Relaxed structures from a DFT study of these cases:
- MoOF4 adsorbed on a full inhibitor layer of acetic acid (bound by AcOH → C2H3O2* + ½ H2; 5.6 per nm²) on bare TiN(100)
- the reaction [C2H3O2]* + MoOF4 → F* + [C2H3O2]MoOF3* at a full inhibitor layer of acetic acid (bound by AcOH → C2H3O2* + ½ H2; 5.6 per nm²) on bare TiN(100)
- the reaction MoOF4 → MoOF3* + F* at a full inhibitor layer of acetic acid (bound by AcOH → C2H3O2* + ½ H2; 5.6 per nm²) on bare TiN(100)
- MoOF4 adsorbed on a full inhibitor layer of acetic acid (bound by AcOH → C2H3O2* + ½ H2; 5.6 per nm²), less one molecule per cell, on bare TiN(100)
- the reaction MoOF4 → MoOF3* + F* at a full inhibitor layer of acetic acid (bound by AcOH → C2H3O2* + ½ H2; 5.6 per nm²), less one molecule per cell, on bare TiN(100)

They can include metastable forms and reference structures, such as a clean host or a free molecule. Learned potentials proposed many of the starting structures, and made any amorphous part.

A slab (C18F4H27MoN80O19Ti80, net moment 2 μB), relaxed in r2SCAN+rVV10 with the first 80 atoms held:
229
Lattice="13.3585 0 0 0 13.3585 0 0 0 25" pbc="T T F"
N 0 0 6
N 6.679 0 6
Ti 4.676 0.668 6
Ti 11.355 0.668 6
N 2.672 1.336 6
N 9.351 1.336 6
Ti 0.668 2.004 6
Ti 7.347 2.004 6
N 5.343 2.672 6
N 12.023 2.672 6
Ti 3.34 3.34 6
Ti 10.019 3.34 6
N 1.336 4.008 6
N 8.015 4.008 6
Ti 6.011 4.676 6
Ti 12.691 4.676 6
N 4.008 5.343 6
N 10.687 5.343 6
Ti 2.004 6.011 6
Ti 8.683 6.011 6
N 0 6.679 6
N 6.679 6.679 6
Ti 4.676 7.347 6
Ti 11.355 7.347 6
N 2.672 8.015 6
N 9.351 8.015 6
Ti 0.668 8.683 6
Ti 7.347 8.683 6
N 5.343 9.351 6
N 12.023 9.351 6
Ti 3.34 10.019 6
Ti 10.019 10.019 6
N 1.336 10.687 6
N 8.015 10.687 6
Ti 6.011 11.355 6
Ti 12.691 11.355 6
N 4.008 12.023 6
N 10.687 12.023 6
Ti 2.004 12.691 6
Ti 8.683 12.691 6
Ti 0 0 8.112
Ti 6.679 0 8.112
N 4.676 0.668 8.112
N 11.355 0.668 8.112
Ti 2.672 1.336 8.112
Ti 9.351 1.336 8.112
N 0.668 2.004 8.112
N 7.347 2.004 8.112
Ti 5.343 2.672 8.112
Ti 12.023 2.672 8.112
N 3.34 3.34 8.112
N 10.019 3.34 8.112
Ti 1.336 4.008 8.112
Ti 8.015 4.008 8.112
N 6.011 4.676 8.112
N 12.691 4.676 8.112
Ti 4.008 5.343 8.112
Ti 10.687 5.343 8.112
N 2.004 6.011 8.112
N 8.683 6.011 8.112
Ti 0 6.679 8.112
Ti 6.679 6.679 8.112
N 4.676 7.347 8.112
N 11.355 7.347 8.112
Ti 2.672 8.015 8.112
Ti 9.351 8.015 8.112
N 0.668 8.683 8.112
N 7.347 8.683 8.112
Ti 5.343 9.351 8.112
Ti 12.023 9.351 8.112
N 3.34 10.019 8.112
N 10.019 10.019 8.112
Ti 1.336 10.687 8.112
Ti 8.015 10.687 8.112
N 6.011 11.355 8.112
N 12.691 11.355 8.112
Ti 4.008 12.023 8.112
Ti 10.687 12.023 8.112
N 2.004 12.691 8.112
N 8.683 12.691 8.112
Ti 4.676 0.674 10.218
Ti 11.353 0.682 10.231
Ti 0.651 2.01 10.226
Ti 7.364 1.995 10.218
Ti 3.341 3.345 10.218
Ti 10.034 3.329 10.231
Ti 6.014 4.673 10.208
Ti 12.685 4.669 10.236
Ti 1.998 6.015 10.227
Ti 8.686 6.001 10.226
Ti 11.362 7.345 10.23
Ti 4.665 7.356 10.221
Ti 0.666 8.692 10.227
Ti 7.345 8.671 10.218
Ti 3.337 10.023 10.232
Ti 10.009 10.007 10.221
Ti 6.009 11.35 10.213
Ti 12.691 11.361 10.219
Ti 2.013 12.701 10.22
Ti 8.682 12.69 10.228
N 6.679 13.356 10.249
N 0.001 0.002 10.258
N 2.669 1.345 10.258
N 9.356 1.329 10.264
N 5.35 2.671 10.25
N 12.022 2.675 10.268
N 1.335 4.011 10.26
N 8.022 4.001 10.26
N 4.007 5.348 10.251
N 10.688 5.341 10.267
N 0 6.68 10.265
N 6.676 6.676 10.25
N 2.666 8.02 10.259
N 9.352 8.005 10.254
N 5.34 9.351 10.255
N 12.019 9.355 10.256
N 1.338 10.694 10.253
N 8.012 10.682 10.252
N 4.009 12.026 10.257
N 10.684 12.023 10.252
N 6.014 4.673 12.238
N 6.008 11.351 12.24
N 4.665 0.706 12.285
N 11.377 0.65 12.306
N 0.65 1.994 12.269
N 7.36 1.97 12.273
N 10.021 3.34 12.33
N 3.374 3.359 12.289
N 12.693 4.683 12.345
N 2.016 5.993 12.294
N 8.653 5.988 12.294
N 4.658 7.377 12.283
N 11.378 7.365 12.297
N 7.353 8.642 12.275
N 0.652 8.722 12.298
N 9.986 10.006 12.299
N 12.682 11.367 12.254
Ti 10.671 11.999 12.321
N 2.038 12.715 12.276
N 8.665 12.651 12.315
Ti 2.689 1.361 12.374
Ti 5.354 2.677 12.363
Ti 1.342 4.018 12.372
Ti 8.008 3.999 12.375
Ti 4.015 5.347 12.358
Ti 10.69 5.343 12.386
Ti 0.005 6.703 12.383
Ti 6.67 6.669 12.357
Ti 2.663 8.03 12.377
Ti 9.35 7.994 12.368
Ti 5.334 9.356 12.37
Ti 12.008 9.383 12.355
N 3.342 10.03 12.362
Ti 1.34 10.697 12.367
Ti 8.007 10.662 12.368
Ti 4.012 12.038 12.375
Ti 0.001 13.348 12.373
Ti 6.68 13.344 12.355
Ti 9.35 1.323 12.464
Ti 12.03 2.667 12.557
O 9.434 1.046 14.333
F 12.054 2.596 14.346
O 2.478 1.667 14.38
O 5.682 2.806 14.365
O 1.498 3.686 14.361
O 7.682 3.82 14.365
O 4.316 5.55 14.365
O 10.496 5.676 14.373
O 6.327 6.55 14.377
O 0.32 6.878 14.383
O 9.47 7.673 14.388
O 2.34 7.862 14.389
O 5.691 9.473 14.375
O 11.771 9.78 14.374
O 7.722 10.423 14.359
O 1.236 11.029 14.365
O 4.33 12.261 14.381
O 0.247 13.041 14.365
O 6.36 13.219 14.357
O 10.741 11.775 14.515
C 1.884 2.634 14.949
C 5.272 6.141 14.946
C 6.75 9.865 14.948
C 0.846 12.087 14.944
C 6.698 3.284 14.956
C 9.944 6.647 14.963
C 1.334 7.359 14.969
C 11.222 10.688 15.036
C 5.324 12.8 14.953
Mo 9.918 0.146 15.808
C 1.56 2.506 16.402
C 6.75 3.199 16.446
C 5.115 6.41 16.412
C 6.884 9.63 16.42
C 1.16 12.231 16.399
C 5.266 12.981 16.439
F 11.652 0.246 16.534
H 0.564 2.053 16.457
C 9.808 6.552 16.452
C 1.359 7.296 16.466
H 4.536 7.334 16.498
H 7.481 8.721 16.539
C 11.105 10.486 16.514
F 8.667 12.281 16.511
H 2.141 12.713 16.452
H 4.783 0.587 16.623
H 7.411 2.368 16.714
H 8.866 6.035 16.655
H 1.898 6.388 16.748
H 11.665 9.6 16.803
H 10.049 10.361 16.761
H 2.269 1.855 16.91
H 5.758 3.036 16.861
H 1.51 3.485 16.872
H 7.207 4.098 16.858
H 4.554 5.61 16.89
H 10.613 5.952 16.87
H 6.079 6.557 16.893
H 0.349 7.232 16.864
H 9.767 7.541 16.903
H 1.894 8.152 16.873
H 5.912 9.474 16.88
H 7.421 10.456 16.883
H 1.238 11.253 16.87
H 4.661 12.201 16.898
H 0.428 12.864 16.892
H 6.269 13.01 16.86
F 9.296 1.433 17.084
H 11.472 11.358 17.057
